Relaxed structures: C2/m TaSb2(001) on Fm-3m Rb2O(100)

6 cells of TaSb2(001) on 5 of Rb2O(100), with [010] along [01-3]; the film is strained by +3.5% and −3.8% in the plane and +0.2% along its normal. The learned potential PET-MAD placed the film on the substrate, for up to three pairs of terminations. DFT then relaxed up to 6 Å on each side of the interface, with the rest of the substrate held and the rest of the film rigid, and the same atoms of each slab alone.

The interface (30 O, 60 Rb, 48 Sb and 24 Ta atoms), relaxed in r2SCAN+rVV10:
162
Lattice="4.7417 9.4834 0 -9.4834 4.7417 0 0 0 50.4" pbc="T T F"
Rb -7.096 4.761 7.462
Rb -2.354 4.761 7.462
Rb -7.096 9.502 7.462
Rb -2.355 9.502 7.462
Rb 2.387 9.502 7.462
O -2.378 2.385 8.939
O -7.12 7.127 8.939
O -2.378 7.127 8.939
O 2.364 7.127 8.939
O -2.378 11.868 8.939
Rb -4.747 2.374 10.315
Rb -0.005 2.374 10.315
Rb -4.747 7.116 10.315
Rb -0.005 7.116 10.315
Rb -4.747 11.857 10.315
Rb -7.116 4.746 10.769
Rb -2.375 4.746 10.769
Rb 2.367 4.746 10.769
Rb -2.375 9.488 10.769
Rb 2.367 9.488 10.769
O -0.006 0.003 12.306
O -4.748 4.745 12.306
O -0.006 4.745 12.306
O -4.748 9.486 12.306
O -0.006 9.486 12.306
Rb -4.742 2.371 13.953
Rb 0 2.371 13.953
Rb -7.113 4.742 13.953
Rb -2.371 4.742 13.953
Rb 2.371 4.742 13.953
Rb -4.742 7.113 13.953
Rb 0 7.113 13.953
Rb -2.371 9.483 13.953
Rb 2.371 9.483 13.953
Rb -4.742 11.854 13.953
O -2.371 2.371 15.629
O -7.113 7.113 15.629
O -2.371 7.113 15.629
O 2.371 7.113 15.629
O -2.371 11.854 15.629
Rb -4.742 2.371 17.306
Rb 0 2.371 17.306
Rb -7.113 4.742 17.306
Rb -2.371 4.742 17.306
Rb 2.371 4.742 17.306
Rb -4.742 7.113 17.306
Rb 0 7.113 17.306
Rb -2.371 9.483 17.306
Rb 2.371 9.483 17.306
Rb -4.742 11.854 17.306
O 0 0 18.982
O -4.742 4.742 18.982
O 0 4.742 18.982
O -4.742 9.483 18.982
O 0 9.483 18.982
Rb -4.742 2.371 20.659
Rb 0 2.371 20.659
Rb -7.113 4.742 20.659
Rb -2.371 4.742 20.659
Rb 2.371 4.742 20.659
Rb -4.742 7.113 20.659
Rb 0 7.113 20.659
Rb -2.371 9.483 20.659
Rb 2.371 9.483 20.659
Rb -4.742 11.854 20.659
O -7.114 7.097 22.17
O -2.485 2.346 22.323
O -2.288 7.155 22.258
O 2.367 7.156 22.28
O -2.323 11.769 22.362
Rb -4.696 7.002 23.74
Rb 0.073 7.105 23.911
Rb 2.3 9.52 23.939
Rb -0.027 2.418 24.047
Rb -4.814 2.468 24.036
Rb -6.981 9.378 24.049
Rb -2.307 9.403 24.032
Rb -7.266 4.764 24.059
Rb -2.379 4.752 24.104
Rb -4.754 11.746 24.109
O 0.079 4.87 25.05
O 4.515 9.443 25.151
O -4.853 4.815 25.286
O -4.527 9.168 25.326
Rb -5.253 7.05 26.916
O -0.477 10.146 27.265
Rb -4.861 3.474 27.495
Rb 0.195 5.512 27.5
Rb -3.244 9.978 27.529
Rb 3.69 9.579 27.563
Sb 0.211 9.548 28.985
Sb -2.014 3.094 29.268
Sb -7.8 7.57 29.258
Sb -6.271 10.912 29.283
Sb -3.067 13.18 29.297
Sb -2.506 6.916 29.363
Ta -0.591 7.964 31.137
Ta -6.136 8.818 31.132
Ta -2.111 4.943 31.249
Ta -7.544 5.688 31.223
Ta 1.154 11.061 31.155
Ta -4.535 11.843 31.215
Sb 0.71 5.414 31.632
Sb -4.799 6.229 31.626
Sb 2.307 8.509 31.62
Sb -3.254 9.332 31.617
Sb -1.496 12.42 31.626
Sb -0.717 2.159 31.709
Sb -3.54 3.566 33.281
Sb -0.38 9.866 33.273
Sb -4.333 13.837 33.279
Sb -1.919 6.776 33.391
Sb -7.451 7.562 33.355
Sb -5.931 10.636 33.354
Ta -0.718 4.15 33.81
Ta -6.256 4.92 33.806
Ta 0.891 7.279 33.839
Ta -4.627 8.08 33.844
Ta 2.419 10.47 33.806
Ta -3.103 11.251 33.797
Sb -0.653 2.117 35.858
Sb 0.928 5.278 35.858
Sb -4.604 6.068 35.858
Sb 2.508 8.439 35.858
Sb -3.024 9.229 35.858
Sb -1.443 12.39 35.858
Sb -2.096 4.855 36.308
Sb -7.628 5.645 36.308
Sb -0.515 8.016 36.308
Sb -6.047 8.806 36.308
Sb 1.065 11.177 36.308
Sb -4.466 11.967 36.308
Ta -2.032 2.833 38.32
Ta -0.451 5.994 38.32
Ta -5.983 6.784 38.32
Ta 1.129 9.155 38.32
Ta -4.403 9.945 38.32
Ta -2.822 13.106 38.32
Sb 0.833 3.377 38.837
Sb -4.699 4.168 38.837
Sb 2.413 6.539 38.837
Sb -3.119 7.329 38.837
Sb 3.994 9.7 38.837
Sb -1.538 10.49 38.837
Sb -1.919 4.751 40.579
Sb -7.451 5.541 40.579
Sb -0.338 7.912 40.579
Sb -5.87 8.702 40.579
Sb 1.242 11.073 40.579
Sb -4.29 11.863 40.579
Ta -0.629 2.134 40.953
Ta 0.952 5.295 40.953
Ta -4.58 6.085 40.953
Ta 2.532 8.456 40.953
Ta -3 9.246 40.953
Ta -1.419 12.408 40.953
Sb 0.653 3.467 43.04
Sb -4.879 4.258 43.04
Sb 2.234 6.628 43.04
Sb -3.298 7.419 43.04
Sb 3.814 9.79 43.04
Sb -1.718 10.58 43.04

The strained slab of C2/m TaSb2(001) alone (48 Sb and 24 Ta atoms), relaxed in r2SCAN+rVV10:
72
Lattice="4.7417 9.4834 0 -9.4834 4.7417 0 0 0 26.88" pbc="T T F"
Sb -2.381 3.102 6.51
Sb -6.413 6.884 6.509
Sb 0.697 9.255 6.509
Sb -4.75 10.213 6.51
Sb -2.275 6.898 6.598
Sb -4.647 14.011 6.598
Ta -2.063 4.92 8.534
Ta -7.679 5.544 8.534
Ta -0.566 7.914 8.535
Ta -4.435 12.033 8.533
Ta -6.06 8.789 8.564
Ta 1.053 11.159 8.564
Sb -0.783 2.218 8.885
Sb 0.753 5.381 8.923
Sb -4.749 6.138 8.887
Sb 2.363 8.509 8.886
Sb -3.153 9.331 8.886
Sb -1.618 12.494 8.923
Sb -3.545 3.62 10.624
Sb -7.529 7.509 10.625
Sb -0.416 9.88 10.625
Sb -5.916 10.733 10.624
Sb -1.97 6.745 10.704
Sb -4.34 13.858 10.704
Ta -4.726 8.122 11.029
Ta 2.387 10.492 11.029
Ta -0.718 4.142 11.122
Ta -6.251 4.93 11.122
Ta 0.862 7.301 11.122
Ta -3.089 11.255 11.122
Sb -0.673 2.129 13.153
Sb 0.908 5.29 13.153
Sb -4.624 6.08 13.153
Sb 2.488 8.451 13.153
Sb -3.044 9.242 13.153
Sb -1.463 12.403 13.153
Sb -2.116 4.867 13.603
Sb -7.648 5.657 13.603
Sb -0.535 8.028 13.603
Sb -6.067 8.818 13.603
Sb 1.045 11.189 13.603
Sb -4.487 11.979 13.603
Ta -2.052 2.845 15.615
Ta -0.471 6.006 15.615
Ta -6.003 6.796 15.615
Ta 1.109 9.167 15.615
Ta -4.423 9.957 15.615
Ta -2.842 13.119 15.615
Sb 0.813 3.39 16.133
Sb -4.719 4.18 16.133
Sb 2.393 6.551 16.133
Sb -3.139 7.341 16.133
Sb 3.974 9.712 16.133
Sb -1.558 10.502 16.133
Sb -1.939 4.763 17.875
Sb -7.471 5.553 17.875
Sb -0.358 7.924 17.875
Sb -5.89 8.715 17.875
Sb 1.222 11.085 17.875
Sb -4.31 11.876 17.875
Ta -0.649 2.146 18.248
Ta 0.932 5.307 18.248
Ta -4.6 6.098 18.248
Ta 2.512 8.469 18.248
Ta -3.02 9.259 18.248
Ta -1.439 12.42 18.248
Sb 0.633 3.48 20.335
Sb -4.899 4.27 20.335
Sb 2.214 6.641 20.335
Sb -3.318 7.431 20.335
Sb 3.794 9.802 20.335
Sb -1.738 10.592 20.335

The interface (30 O, 60 Rb, 48 Sb and 24 Ta atoms), relaxed in r2SCAN+rVV10:
162
Lattice="4.7417 9.4834 0 -9.4834 4.7417 0 0 0 48" pbc="T T F"
Rb -7.096 4.761 6.556
Rb -2.354 4.761 6.556
Rb -7.096 9.502 6.556
Rb -2.355 9.502 6.556
Rb 2.387 9.502 6.556
O -2.378 2.385 8.033
O -7.12 7.127 8.033
O -2.378 7.127 8.033
O 2.364 7.127 8.033
O -2.378 11.868 8.033
Rb -4.747 2.374 9.408
Rb -0.005 2.374 9.408
Rb -4.747 7.116 9.408
Rb -0.005 7.116 9.408
Rb -4.747 11.857 9.408
Rb -7.116 4.746 9.862
Rb -2.375 4.746 9.862
Rb 2.367 4.746 9.862
Rb -2.375 9.488 9.862
Rb 2.367 9.488 9.862
O -0.006 0.003 11.399
O -4.748 4.745 11.399
O -0.006 4.745 11.399
O -4.748 9.486 11.399
O -0.006 9.486 11.399
Rb -4.742 2.371 13.047
Rb 0 2.371 13.047
Rb -7.113 4.742 13.047
Rb -2.371 4.742 13.047
Rb 2.371 4.742 13.047
Rb -4.742 7.113 13.047
Rb 0 7.113 13.047
Rb -2.371 9.483 13.047
Rb 2.371 9.483 13.047
Rb -4.742 11.854 13.047
O -2.371 2.371 14.723
O -7.113 7.113 14.723
O -2.371 7.113 14.723
O 2.371 7.113 14.723
O -2.371 11.854 14.723
Rb -4.742 2.371 16.399
Rb 0 2.371 16.399
Rb -7.113 4.742 16.399
Rb -2.371 4.742 16.399
Rb 2.371 4.742 16.399
Rb -4.742 7.113 16.399
Rb 0 7.113 16.399
Rb -2.371 9.483 16.399
Rb 2.371 9.483 16.399
Rb -4.742 11.854 16.399
O 0 0 18.076
O -4.742 4.742 18.076
O 0 4.742 18.076
O -4.742 9.483 18.076
O 0 9.483 18.076
Rb -4.742 2.371 19.752
Rb 0 2.371 19.752
Rb -7.113 4.742 19.752
Rb -2.371 4.742 19.752
Rb 2.371 4.742 19.752
Rb -4.742 7.113 19.752
Rb 0 7.113 19.752
Rb -2.371 9.483 19.752
Rb 2.371 9.483 19.752
Rb -4.742 11.854 19.752
O -2.372 2.376 21.361
O -7.106 7.124 21.35
O -2.357 7.126 21.363
O 2.377 7.125 21.366
O -2.36 11.861 21.364
Rb -0.007 2.391 22.925
Rb -4.713 7.162 22.947
Rb -4.734 2.396 22.967
Rb 0.021 7.157 22.995
Rb -4.727 11.894 22.98
Rb -7.074 4.766 23.286
Rb -2.353 4.786 23.302
Rb 2.376 4.793 23.277
Rb -2.357 9.533 23.362
Rb 2.394 9.502 23.385
O 0.012 4.767 24.542
O -9.418 4.778 24.553
O -4.714 4.819 24.554
O -4.755 9.525 24.575
O 0.018 9.534 24.609
Rb 0.316 2.426 26.162
Rb -4.906 7.27 26.24
Rb -4.465 2.511 26.271
Rb -4.675 11.819 26.339
Rb -0.19 7.225 26.372
Sb -1.24 1.28 29.241
Sb 0.661 4.606 29.228
Sb -4.924 5.226 29.236
Sb 2.25 8.086 29.199
Sb -3.258 8.884 29.188
Sb -1.996 11.595 29.254
Sb -2.18 5.974 29.837
Sb -7.629 6.794 29.856
Sb -6.059 9.914 29.883
Sb -3.633 2.785 29.976
Sb -0.43 9.043 29.953
Sb -4.367 13.051 29.966
Ta 0.146 0.897 31.828
Ta 3.319 7.216 31.834
Ta -2.235 8.003 31.831
Ta -0.646 11.133 31.839
Ta 1.74 4.046 31.857
Ta -3.788 4.837 31.878
Sb -1.097 3.489 32.401
Sb -6.619 4.268 32.395
Sb 0.488 6.645 32.387
Sb -5.051 7.44 32.393
Sb 2.074 9.799 32.417
Sb -3.47 10.589 32.414
Sb -3.957 2.928 34.032
Sb -2.375 6.108 34.033
Sb -7.909 6.888 34.023
Sb -0.794 9.253 34.024
Sb -6.324 10.057 34.025
Sb -4.739 13.214 34.018
Ta -1.25 1.584 34.596
Ta 0.331 4.745 34.596
Ta -5.201 5.535 34.596
Ta 1.911 7.906 34.596
Ta -3.621 8.696 34.596
Ta -2.04 11.857 34.596
Sb -1.308 3.576 36.606
Sb -6.84 4.367 36.606
Sb 0.273 6.737 36.606
Sb -5.259 7.528 36.606
Sb 1.853 9.899 36.606
Sb -3.679 10.689 36.606
Sb 0.167 0.904 37.057
Sb 1.748 4.065 37.057
Sb -3.784 4.855 37.057
Sb 3.328 7.226 37.057
Sb -2.203 8.016 37.057
Sb -0.623 11.178 37.057
Ta 0.105 2.897 39.116
Ta -5.427 3.687 39.116
Ta 1.685 6.058 39.116
Ta -3.847 6.848 39.116
Ta 3.266 9.219 39.116
Ta -2.266 10.009 39.116
Sb -2.78 2.366 39.531
Sb -1.2 5.527 39.531
Sb -6.732 6.317 39.531
Sb 0.381 8.688 39.531
Sb -5.151 9.479 39.531
Sb -3.571 12.64 39.531
Sb 0.037 0.954 41.475
Ta -1.165 3.537 41.463
Sb 1.617 4.115 41.475
Ta -6.697 4.327 41.463
Sb -3.915 4.906 41.475
Ta 0.415 6.698 41.463
Sb 3.198 7.277 41.475
Ta -5.117 7.488 41.463
Sb -2.334 8.067 41.475
Ta 1.996 9.859 41.463
Ta -3.536 10.649 41.463
Sb -0.754 11.228 41.475

The strained slab of C2/m TaSb2(001) alone (48 Sb and 24 Ta atoms), relaxed in r2SCAN+rVV10:
72
Lattice="4.7417 9.4834 0 -9.4834 4.7417 0 0 0 25.6" pbc="T T F"
Sb -0.857 1.694 6.627
Sb -4.794 5.239 6.567
Sb 2.306 7.602 6.572
Sb -3.224 8.82 6.622
Sb 0.427 4.536 6.72
Sb -1.954 11.646 6.716
Sb -3.626 2.785 7.385
Sb -2.134 5.981 7.361
Sb -7.527 6.705 7.391
Sb -0.411 9.074 7.389
Sb -5.993 9.896 7.392
Sb -4.51 13.097 7.36
Ta 0.149 0.921 9.295
Ta 1.708 4.048 9.29
Ta -3.8 4.828 9.325
Ta 3.31 7.198 9.325
Ta -2.219 8.033 9.293
Ta -0.664 11.16 9.287
Sb -6.633 4.282 9.844
Sb 0.479 6.652 9.844
Sb -5.041 7.437 9.831
Sb 2.071 9.808 9.831
Sb -1.116 3.498 9.869
Sb -3.487 10.61 9.869
Sb -3.969 2.939 11.485
Sb -2.385 6.116 11.482
Sb -7.919 6.905 11.486
Sb -0.806 9.276 11.484
Sb -6.34 10.052 11.488
Sb -4.756 13.228 11.482
Ta -1.264 1.596 12.048
Ta 0.317 4.757 12.048
Ta -5.215 5.547 12.048
Ta 1.897 7.918 12.048
Ta -3.635 8.708 12.048
Ta -2.054 11.869 12.048
Sb -1.322 3.588 14.058
Sb -6.854 4.379 14.058
Sb 0.259 6.75 14.058
Sb -5.273 7.54 14.058
Sb 1.839 9.911 14.058
Sb -3.693 10.701 14.058
Sb 0.153 0.916 14.509
Sb 1.734 4.077 14.509
Sb -3.798 4.867 14.509
Sb 3.315 7.238 14.509
Sb -2.217 8.028 14.509
Sb -0.637 11.19 14.509
Ta 0.091 2.909 16.568
Ta -5.441 3.699 16.568
Ta 1.671 6.07 16.568
Ta -3.861 6.86 16.568
Ta 3.252 9.231 16.568
Ta -2.28 10.021 16.568
Sb -2.794 2.378 16.982
Sb -1.214 5.539 16.982
Sb -6.746 6.329 16.982
Sb 0.367 8.7 16.982
Sb -5.165 9.491 16.982
Sb -3.585 12.652 16.982
Sb 0.023 0.966 18.927
Ta -1.179 3.549 18.915
Sb 1.603 4.128 18.927
Ta -6.711 4.339 18.915
Sb -3.929 4.918 18.927
Ta 0.402 6.71 18.915
Sb 3.184 7.289 18.927
Ta -5.13 7.5 18.915
Sb -2.348 8.079 18.927
Ta 1.982 9.871 18.915
Ta -3.55 10.661 18.915
Sb -0.768 11.24 18.927

The interface (30 O, 60 Rb, 48 Sb and 24 Ta atoms), relaxed in r2SCAN+rVV10:
162
Lattice="4.7417 9.4834 0 -9.4834 4.7417 0 0 0 50.4" pbc="T T F"
Rb -7.096 4.761 7.565
Rb -2.354 4.761 7.565
Rb -7.096 9.502 7.565
Rb -2.355 9.502 7.565
Rb 2.387 9.502 7.565
O -2.378 2.385 9.042
O -7.12 7.127 9.042
O -2.378 7.127 9.042
O 2.364 7.127 9.042
O -2.378 11.868 9.042
Rb -4.747 2.374 10.418
Rb -0.005 2.374 10.418
Rb -4.747 7.116 10.418
Rb -0.005 7.116 10.418
Rb -4.747 11.857 10.418
Rb -7.116 4.746 10.872
Rb -2.375 4.746 10.872
Rb 2.367 4.746 10.872
Rb -2.375 9.488 10.872
Rb 2.367 9.488 10.872
O -0.006 0.003 12.409
O -4.748 4.745 12.409
O -0.006 4.745 12.409
O -4.748 9.486 12.409
O -0.006 9.486 12.409
Rb -4.742 2.371 14.056
Rb 0 2.371 14.056
Rb -7.113 4.742 14.056
Rb -2.371 4.742 14.056
Rb 2.371 4.742 14.056
Rb -4.742 7.113 14.056
Rb 0 7.113 14.056
Rb -2.371 9.483 14.056
Rb 2.371 9.483 14.056
Rb -4.742 11.854 14.056
O -2.371 2.371 15.732
O -7.113 7.113 15.732
O -2.371 7.113 15.732
O 2.371 7.113 15.732
O -2.371 11.854 15.732
Rb -4.742 2.371 17.409
Rb 0 2.371 17.409
Rb -7.113 4.742 17.409
Rb -2.371 4.742 17.409
Rb 2.371 4.742 17.409
Rb -4.742 7.113 17.409
Rb 0 7.113 17.409
Rb -2.371 9.483 17.409
Rb 2.371 9.483 17.409
Rb -4.742 11.854 17.409
O 0 0 19.085
O -4.742 4.742 19.085
O 0 4.742 19.085
O -4.742 9.483 19.085
O 0 9.483 19.085
Rb -4.742 2.371 20.762
Rb 0 2.371 20.762
Rb -7.113 4.742 20.762
Rb -2.371 4.742 20.762
Rb 2.371 4.742 20.762
Rb -4.742 7.113 20.762
Rb 0 7.113 20.762
Rb -2.371 9.483 20.762
Rb 2.371 9.483 20.762
Rb -4.742 11.854 20.762
O -2.372 2.367 22.386
O -7.107 7.116 22.38
O -2.355 7.115 22.38
O 2.356 7.112 22.387
O -2.35 11.86 22.374
Rb -4.744 11.852 23.931
Rb -4.727 2.377 23.981
Rb 0.008 2.364 23.958
Rb -4.73 7.136 23.951
Rb 0.009 7.105 23.989
Rb -2.358 4.745 24.3
Rb -7.076 4.763 24.328
Rb -2.323 9.504 24.299
Rb -7.107 9.479 24.408
Rb 2.371 9.462 24.357
O -0.025 4.682 25.643
O -4.695 4.801 25.62
O -4.676 9.537 25.579
O -4.714 14.187 25.597
O 0.011 9.493 25.657
Rb -0.077 2.173 27.245
Rb -4.481 7.33 27.208
Rb -4.448 11.932 27.182
Rb -4.57 2.525 27.277
Rb -0.027 6.96 27.305
Sb -2.367 6.693 30.536
Ta -1.745 3.944 30.642
Sb 0.82 5.113 30.557
Ta -4.943 5.526 30.649
Sb -5.528 8.297 30.595
Ta -0.967 9.473 30.634
Sb 1.604 10.642 30.555
Sb -1.593 12.227 30.562
Sb -4.721 13.825 30.566
Ta -8.075 7.1 30.683
Ta 2.215 7.891 30.659
Ta -4.165 11.055 30.676
Sb -3.78 3.857 32.538
Sb 0.169 7.807 32.541
Sb -2.982 9.386 32.55
Sb -0.626 2.277 32.561
Sb -6.937 5.433 32.576
Sb -6.161 10.973 32.587
Ta -1.17 5.13 32.973
Ta -4.324 6.711 32.975
Ta -7.488 8.294 32.99
Ta 2.78 9.087 32.981
Ta -0.376 10.662 32.967
Ta -3.532 12.242 32.983
Sb 0.846 5.174 35.068
Sb -2.315 6.755 35.068
Sb -5.476 8.336 35.068
Sb 1.636 10.706 35.068
Sb -1.525 12.287 35.068
Sb -4.686 13.868 35.068
Sb -1.892 3.732 35.519
Sb -5.053 5.312 35.519
Sb -8.214 6.893 35.519
Sb 2.059 7.683 35.519
Sb -1.102 9.264 35.519
Sb -4.263 10.844 35.519
Ta 0.122 3.785 37.526
Ta -3.039 5.365 37.526
Ta -6.2 6.946 37.526
Ta 0.912 9.317 37.526
Ta -2.249 10.897 37.526
Ta -5.41 12.478 37.526
Sb -1.198 1.08 38.096
Sb -4.359 2.661 38.096
Sb -7.521 4.242 38.096
Sb -0.408 6.612 38.096
Sb -3.569 8.193 38.096
Sb -6.73 9.774 38.096
Sb -1.761 3.95 39.735
Sb -4.922 5.53 39.735
Sb -8.083 7.111 39.735
Sb 2.19 7.901 39.735
Sb -0.971 9.482 39.735
Sb -4.132 11.062 39.735
Ta 0.848 5.202 40.264
Ta -2.313 6.783 40.264
Ta -5.474 8.363 40.264
Ta 1.638 10.734 40.264
Ta -1.523 12.315 40.264
Ta -4.684 13.895 40.264
Sb -1.075 1.364 42.291
Sb -4.236 2.944 42.291
Sb -7.397 4.525 42.291
Sb -0.284 6.896 42.291
Sb -3.446 8.476 42.291
Sb -6.607 10.057 42.291
Sb 0.277 4.066 42.91
Sb -2.885 5.647 42.91
Sb -6.046 7.227 42.91
Sb 1.067 9.598 42.91
Sb -2.094 11.179 42.91
Sb -5.255 12.759 42.91

The strained slab of C2/m TaSb2(001) alone (48 Sb and 24 Ta atoms), relaxed in r2SCAN+rVV10:
72
Lattice="4.7417 9.4834 0 -9.4834 4.7417 0 0 0 25.6" pbc="T T F"
Sb 0.813 5.146 6.562
Sb -2.349 6.726 6.562
Sb -5.51 8.307 6.562
Sb 1.603 10.678 6.562
Sb -1.558 12.258 6.562
Sb -4.719 13.839 6.562
Ta -1.754 3.965 6.691
Ta -4.915 5.546 6.691
Ta -8.077 7.126 6.691
Ta 2.197 7.916 6.691
Ta -0.964 9.497 6.691
Ta -4.125 11.078 6.691
Sb -0.605 2.313 8.589
Sb -3.766 3.893 8.589
Sb -6.927 5.474 8.589
Sb 0.185 7.845 8.589
Sb -2.976 9.425 8.589
Sb -6.137 11.006 8.589
Ta -1.149 5.171 8.995
Ta -4.31 6.751 8.995
Ta -7.471 8.332 8.995
Ta 2.802 9.122 8.995
Ta -0.359 10.703 8.995
Ta -3.52 12.284 8.995
Sb 0.863 5.216 11.086
Sb -2.298 6.797 11.086
Sb -5.459 8.377 11.086
Sb 1.653 10.748 11.086
Sb -1.508 12.329 11.086
Sb -4.669 13.909 11.086
Sb -1.875 3.774 11.537
Sb -5.036 5.354 11.537
Sb -8.197 6.935 11.537
Sb 2.077 7.725 11.537
Sb -1.084 9.306 11.537
Sb -4.246 10.886 11.537
Ta 0.139 3.827 13.544
Ta -3.022 5.407 13.544
Ta -6.183 6.988 13.544
Ta 0.93 9.359 13.544
Ta -2.232 10.939 13.544
Ta -5.393 12.52 13.544
Sb -1.181 1.122 14.114
Sb -4.342 2.703 14.114
Sb -7.503 4.284 14.114
Sb -0.391 6.654 14.114
Sb -3.552 8.235 14.114
Sb -6.713 9.815 14.114
Sb -1.744 3.992 15.753
Sb -4.905 5.572 15.753
Sb -8.066 7.153 15.753
Sb 2.208 7.943 15.753
Sb -0.953 9.524 15.753
Sb -4.115 11.104 15.753
Ta 0.865 5.244 16.282
Ta -2.296 6.825 16.282
Ta -5.457 8.405 16.282
Ta 1.655 10.776 16.282
Ta -1.506 12.357 16.282
Ta -4.667 13.937 16.282
Sb -1.057 1.405 18.309
Sb -4.218 2.986 18.309
Sb -7.38 4.567 18.309
Sb -0.267 6.937 18.309
Sb -3.428 8.518 18.309
Sb -6.589 10.099 18.309
Sb 0.294 4.108 18.928
Sb -2.867 5.689 18.928
Sb -6.029 7.269 18.928
Sb 1.084 9.64 18.928
Sb -2.077 11.221 18.928
Sb -5.238 12.801 18.928
